Relaxed structures from a DFT study of Fe on Mo's site at the 1/2⟨111⟩ screw dislocation in Mo (Im-3m)

They can include metastable forms and reference structures, such as a clean host or a free molecule. Learned potentials proposed many of the starting structures, and made any amorphous part.

The defect in the perfect supercell (FeMo215, net moment 3 μB), relaxed in PBEsol with the first 36 atoms held:
216
Lattice="20.444 0 -0.9035 11.4997 19.9182 0 0 0 8.1315" pbc="T T T"
Mo 7.667 8.853 0
Mo 11.5 11.066 0
Mo 23 13.279 0
Mo 19.166 15.492 0
Mo 10.222 8.853 0.904
Mo 6.389 11.066 0.904
Mo 17.889 13.279 0.904
Mo 21.722 15.492 0.904
Mo 8.944 6.639 1.807
Mo 8.944 11.066 1.807
Mo 20.444 13.279 1.807
Mo 20.444 17.705 1.807
Mo 7.667 8.853 2.711
Mo 11.5 11.066 2.711
Mo 23 13.279 2.711
Mo 19.166 15.492 2.711
Mo 10.222 8.853 3.614
Mo 6.389 11.066 3.614
Mo 17.889 13.279 3.614
Mo 21.722 15.492 3.614
Mo 8.944 6.639 4.518
Mo 8.944 11.066 4.518
Mo 20.444 13.279 4.518
Mo 20.444 17.705 4.518
Mo 7.667 8.853 5.421
Mo 11.5 11.066 5.421
Mo 23 13.279 5.421
Mo 19.166 15.492 5.421
Mo 10.222 8.853 6.325
Mo 6.389 11.066 6.325
Mo 17.889 13.279 6.325
Mo 21.722 15.492 6.325
Mo 8.944 6.639 7.228
Mo 8.944 11.066 7.228
Mo 20.444 13.279 7.228
Mo 20.444 17.705 7.228
Mo 20.44 0.007 -0.902
Mo 24.273 6.636 -0.903
Mo 7.665 0.001 0.001
Mo 15.34 0.004 0
Mo 3.827 2.213 0
Mo 11.503 2.213 -0.001
Fe 19.166 2.212 0
Mo 7.665 4.426 0.001
Mo 15.341 4.423 0.001
Mo 22.993 4.422 0
Mo 11.501 6.638 0
Mo 19.167 6.63 0
Mo 15.335 8.85 0.001
Mo 22.999 8.851 -0.001
Mo 19.167 11.063 0
Mo 7.667 13.281 0.001
Mo 15.333 13.278 0
Mo 11.499 15.497 0
Mo 26.834 15.494 0.002
Mo 15.329 17.708 0
Mo 23.001 17.707 0
Mo 30.666 17.714 0
Mo 2.548 0.004 0.903
Mo 10.223 0.001 0.903
Mo 17.893 0.01 0.901
Mo 6.386 2.213 0.905
Mo 14.062 2.213 0.904
Mo 21.712 2.213 0.902
Mo 10.224 4.426 0.903
Mo 17.893 4.42 0.902
Mo 6.387 6.638 0.904
Mo 14.059 6.636 0.904
Mo 21.718 6.633 0.903
Mo 17.89 8.848 0.904
Mo 14.056 11.066 0.904
Mo 21.722 11.064 0.903
Mo 10.222 13.282 0.904
Mo 25.556 13.28 0.904
Mo 14.054 15.494 0.903
Mo 29.389 15.497 0.904
Mo 17.887 17.706 0.903
Mo 25.559 17.708 0.904
Mo 5.106 0.002 1.807
Mo 12.782 0.002 1.807
Mo 20.427 0.029 1.789
Mo 8.946 2.213 1.807
Mo 16.642 2.213 1.79
Mo 5.106 4.425 1.807
Mo 12.782 4.425 1.807
Mo 20.428 4.399 1.79
Mo 16.612 6.638 1.809
Mo 20.444 8.848 1.806
Mo 5.11 8.851 1.807
Mo 12.778 8.852 1.808
Mo 16.611 11.064 1.808
Mo 24.277 11.066 1.807
Mo 12.777 13.28 1.807
Mo 16.61 15.493 1.807
Mo 24.278 15.493 1.808
Mo 12.774 17.71 1.806
Mo 28.111 17.707 1.809
Mo 7.666 0.001 2.711
Mo 15.339 0.004 2.71
Mo 3.831 2.213 2.712
Mo 11.503 2.213 2.71
Mo 19.165 2.212 2.703
Mo 7.666 4.425 2.711
Mo 15.339 4.423 2.711
Mo 22.994 4.424 2.709
Mo 3.83 6.637 2.71
Mo 11.502 6.638 2.711
Mo 19.166 6.633 2.71
Mo 15.334 8.85 2.712
Mo 22.998 8.85 2.71
Mo 19.166 11.063 2.711
Mo 7.667 13.28 2.712
Mo 15.333 13.28 2.71
Mo 11.499 15.497 2.71
Mo 26.835 15.495 2.712
Mo 15.33 17.708 2.71
Mo 23.002 17.706 2.711
Mo 30.666 17.712 2.709
Mo 2.55 0.003 3.613
Mo 10.223 0 3.614
Mo 17.892 0.006 3.614
Mo 6.387 2.213 3.615
Mo 14.068 2.213 3.611
Mo 21.715 2.213 3.613
Mo 10.223 4.426 3.614
Mo 17.892 4.42 3.613
Mo 6.387 6.638 3.614
Mo 14.059 6.637 3.615
Mo 21.716 6.628 3.61
Mo 17.889 8.848 3.615
Mo 14.056 11.065 3.615
Mo 21.721 11.064 3.613
Mo 10.222 13.282 3.614
Mo 25.556 13.28 3.615
Mo 14.053 15.494 3.613
Mo 17.887 17.706 3.614
Mo 25.558 17.708 3.615
Mo 5.107 0.002 4.517
Mo 12.781 0.002 4.518
Mo 20.441 0.006 4.518
Mo 8.944 2.213 4.518
Mo 16.617 2.213 4.519
Mo 5.108 4.424 4.517
Mo 12.782 4.424 4.518
Mo 20.441 4.42 4.518
Mo 16.618 6.627 4.522
Mo 20.444 8.849 4.518
Mo 5.11 8.851 4.517
Mo 12.778 8.851 4.519
Mo 16.611 11.065 4.518
Mo 24.277 11.065 4.517
Mo 12.777 13.28 4.517
Mo 8.945 15.496 4.518
Mo 16.61 15.493 4.517
Mo 24.278 15.494 4.519
Mo 12.771 17.717 4.513
Mo 28.117 17.717 4.522
Mo 7.666 0 5.422
Mo 15.339 0.003 5.422
Mo 3.821 2.213 5.424
Mo 11.502 2.213 5.421
Mo 19.168 2.215 5.428
Mo 7.665 4.426 5.422
Mo 15.339 4.423 5.422
Mo 22.994 4.423 5.422
Mo 3.83 6.637 5.421
Mo 11.502 6.638 5.421
Mo 19.167 6.633 5.422
Mo 22.998 8.85 5.42
Mo 15.335 8.85 5.422
Mo 19.167 11.063 5.421
Mo 7.667 13.28 5.422
Mo 15.333 13.279 5.42
Mo 11.499 15.496 5.421
Mo 26.835 15.495 5.422
Mo 15.329 17.707 5.421
Mo 23.001 17.707 5.421
Mo 30.666 17.711 5.422
Mo 2.55 0.004 6.325
Mo 10.222 0.001 6.324
Mo 17.905 0.027 6.341
Mo 6.386 2.213 6.325
Mo 14.058 2.213 6.323
Mo 21.691 2.213 6.341
Mo 10.223 4.426 6.324
Mo 17.905 4.397 6.342
Mo 6.387 6.638 6.325
Mo 14.058 6.637 6.325
Mo 21.721 6.638 6.323
Mo 17.889 8.848 6.325
Mo 14.056 11.065 6.325
Mo 21.722 11.065 6.324
Mo 10.222 13.282 6.325
Mo 25.556 13.279 6.325
Mo 14.054 15.495 6.323
Mo 29.389 15.497 6.325
Mo 17.886 17.706 6.325
Mo 25.558 17.708 6.326
Mo 5.107 0.002 7.228
Mo 12.782 0.002 7.228
Mo 8.943 2.213 7.229
Mo 16.621 2.213 7.23
Mo 5.107 4.425 7.228
Mo 12.782 4.424 7.228
Mo 20.44 4.417 7.232
Mo 16.614 6.634 7.229
Mo 20.444 8.848 7.228
Mo 5.111 8.852 7.228
Mo 12.779 8.851 7.229
Mo 16.612 11.064 7.228
Mo 24.277 11.065 7.228
Mo 12.778 13.281 7.227
Mo 16.61 15.492 7.228
Mo 24.279 15.493 7.229
Mo 12.777 17.706 7.226
Mo 28.115 17.711 7.229
